Relaxed structures from a DFT study of gaseous Hf(EtCp)(NMe2)3; name: tris(dimethylamido)(ethylcyclopentadienyl)hafnium

They can include metastable forms and fragments. An ion may have rearranged or come apart. Learned potentials proposed many of the starting structures.

The neutral form of Hf(EtCp)(NMe2)3 (13 C, 27 H, 1 Hf and 3 N atoms, singlet), relaxed in ωB97X-D3(BJ):
44
pbc="F F F"
Hf 0.012 -0.356 0.298
C -2.309 -0.778 -0.622
C -1.467 -0.825 -1.764
C -1.521 0.127 -2.935
C -1.325 1.597 -2.553
C -0.616 -1.954 -1.61
C -0.935 -2.599 -0.389
C -1.981 -1.868 0.226
H -3.075 -0.027 -0.429
H -2.496 0.004 -3.437
H -0.763 -0.172 -3.676
H -1.416 2.251 -3.434
H -2.073 1.919 -1.812
H -0.331 1.756 -2.106
H 0.148 -2.274 -2.318
H -0.452 -3.488 0.016
H -2.445 -2.103 1.185
C 1.725 -2.366 1.793
N 0.874 -1.208 1.962
C 0.708 -0.844 3.35
H 1.885 -2.581 0.722
H 1.299 -3.281 2.256
H 2.727 -2.208 2.241
H 1.682 -0.626 3.836
H 0.086 0.059 3.441
H 0.227 -1.651 3.943
C 2.043 0.118 -2.223
N 1.631 0.194 -0.841
C 2.675 0.799 -0.024
H 2.964 -0.487 -2.345
H 1.261 -0.335 -2.846
H 2.26 1.122 -2.641
H 3.611 0.206 -0.046
H 2.361 0.872 1.03
H 2.921 1.823 -0.369
C -1.888 1.418 1.899
N -0.712 1.408 1.056
C -0.255 2.746 0.75
H -2.209 0.392 2.145
H -2.747 1.928 1.416
H -1.7 1.934 2.862
H 0.631 2.714 0.099
H 0.018 3.306 1.667
H -1.032 3.338 0.225

The cation of Hf(EtCp)(NMe2)3 (13 C, 27 H, 1 Hf and 3 N atoms, charge +1, doublet), relaxed in ωB97X-D3(BJ):
44
pbc="F F F"
Hf 0.009 -0.186 0.213
C -2.411 -0.517 -0.065
C -1.837 -0.771 -1.349
C -2.069 0.055 -2.59
C -1.731 1.538 -2.416
C -1.062 -1.956 -1.234
C -1.138 -2.42 0.103
C -1.984 -1.531 0.825
H -3.077 0.311 0.18
H -3.128 -0.053 -2.877
H -1.486 -0.373 -3.42
H -1.959 2.104 -3.331
H -2.306 1.99 -1.593
H -0.659 1.676 -2.197
H -0.501 -2.428 -2.041
H -0.671 -3.324 0.496
H -2.269 -1.628 1.873
C 0.836 -1.265 3.188
N 1.156 -1.316 1.784
C 2.255 -2.182 1.438
H 0.069 -0.507 3.39
H 1.742 -1.037 3.778
H 0.472 -2.255 3.52
H 2.118 -3.181 1.889
H 2.35 -2.269 0.347
H 3.192 -1.765 1.852
C 2.52 0.656 -0.605
N 1.386 -0.013 -1.239
C 1.625 -0.29 -2.64
H 2.762 1.619 -1.088
H 2.306 0.888 0.461
H 3.428 0.026 -0.617
H 1.815 0.641 -3.204
H 0.755 -0.785 -3.09
H 2.504 -0.947 -2.778
C -1.279 1.776 2.189
N -0.313 1.607 1.112
C 0.203 2.894 0.662
H -1.696 0.808 2.509
H -2.127 2.415 1.878
H -0.814 2.247 3.074
H 0.879 2.774 -0.196
H 0.756 3.412 1.467
H -0.62 3.559 0.342
